Relaxed structures: MnRhPt6

One point defect at a time was put into MnRhPt6: Pt vacancy (site 1 of 2); Rh-on-Pt antisite (site 2 of 2). The perfect cell has 32 atoms. Its lattice was held, and the atoms relaxed.

MnRhPt6 (I4/mmm), spin-polarized, relaxed in r2SCAN:
{"group": "I4/mmm", "cell": {"a": 5.526, "c": 7.829}, "sites": [["Mn", "2a", 0, 0, 0], ["Pt", "4c", 0, 0.5, 0], ["Pt", "8f", 0.25, 0.25, 0.25], ["Rh", "2b", 0, 0, 0.5]]}

A neutral Pt vacancy (site 1 of 2) in MnRhPt6 (I4/mmm), 32-atom cell, spin-polarized, relaxed in PBEsol:
{"group": "Fmmm", "cell": {"a": 10.972, "b": 10.972, "c": 15.538}, "sites": [["Mn", "8d", 0.25, 0, 0.25], ["Mn", "8h", 0, 0.2439, 0], ["Pt", "4b", 0, 0, 0.5], ["Pt", "8e", 0.25, 0.25, 0], ["Pt", "8f", 0.25, 0.25, 0.25], ["Pt", "8i", 0, 0, 0.2499], ["Pt", "32p", 0.1224, 0.1225, 0.1227], ["Pt", "32p", 0.1258, 0.1257, 0.3754], ["Rh", "8c", 0, 0.25, 0.25], ["Rh", "8g", 0.2462, 0, 0]]}

A neutral Pt vacancy (site 1 of 2) in MnRhPt6 (I4/mmm), 32-atom cell, spin-polarized, relaxed in r2SCAN (doubtful):
{"group": "Fmmm", "cell": {"a": 11.052, "b": 11.052, "c": 15.659}, "sites": [["Mn", "8d", 0.25, 0, 0.25], ["Mn", "8h", 0, 0.2429, 0], ["Pt", "4b", 0, 0, 0.5], ["Pt", "8e", 0.25, 0.25, 0], ["Pt", "8f", 0.25, 0.25, 0.25], ["Pt", "8i", 0, 0, 0.2503], ["Pt", "32p", 0.1224, 0.1222, 0.123], ["Pt", "32p", 0.1259, 0.1259, 0.3756], ["Rh", "8c", 0, 0.25, 0.25], ["Rh", "8g", 0.2458, 0, 0]]}

A neutral Rh-on-Pt antisite (site 2 of 2) in MnRhPt6 (I4/mmm), 32-atom cell, spin-polarized, relaxed in PBEsol:
{"group": "C2/m", "cell": {"a": 17.367, "b": 7.759, "c": 7.759, "beta": 116.53}, "sites": [["Mn", "4i", 0.1247, 0.5, 0.874], ["Mn", "4i", 0.1248, 0, 0.3753], ["Pt", "2a", 0, 0, 0], ["Pt", "2b", 0, 0.5, 0], ["Pt", "2c", 0, 0, 0.5], ["Pt", "4e", 0.25, 0.25, 0], ["Pt", "4f", 0.25, 0.25, 0.5], ["Pt", "4i", 0.2498, 0, 0.2497], ["Pt", "4i", 0.2499, 0, 0.7499], ["Pt", "8j", 0.0001, 0.2521, 0.7486], ["Pt", "8j", 0.1245, 0.2519, 0.6248], ["Pt", "8j", 0.1247, 0.25, 0.125], ["Rh", "2d", 0, 0.5, 0.5], ["Rh", "4i", 0.1242, 0.5, 0.3758], ["Rh", "4i", 0.1245, 0, 0.8744]]}

A neutral Rh-on-Pt antisite (site 2 of 2) in MnRhPt6 (I4/mmm), 32-atom cell, spin-polarized, relaxed in r2SCAN:
{"group": "C2/m", "cell": {"a": 17.5, "b": 7.815, "c": 7.815, "beta": 116.52}, "sites": [["Mn", "4i", 0.1247, 0, 0.3754], ["Mn", "4i", 0.1249, 0.5, 0.8746], ["Pt", "2a", 0, 0, 0], ["Pt", "2b", 0, 0.5, 0], ["Pt", "2c", 0, 0, 0.5], ["Pt", "4e", 0.25, 0.25, 0], ["Pt", "4f", 0.25, 0.25, 0.5], ["Pt", "4i", 0.2498, 0, 0.2497], ["Pt", "4i", 0.2499, 0, 0.7499], ["Pt", "8j", 0.0001, 0.2524, 0.7485], ["Pt", "8j", 0.1245, 0.252, 0.6248], ["Pt", "8j", 0.1247, 0.2499, 0.1251], ["Rh", "2d", 0, 0.5, 0.5], ["Rh", "4i", 0.1241, 0.5, 0.3759], ["Rh", "4i", 0.1244, 0, 0.8744]]}
